Relaxed crystal structures

Co3In7 (Im-3m), relaxed in r2SCAN:
{"group": "Im-3m", "cell": {"a": 9.276}, "sites": [["Co", "12e", 0.3692, 0, 0], ["In", "12d", 0.25, 0, 0.5], ["In", "16f", 0.1603, 0.1603, 0.1603]]}
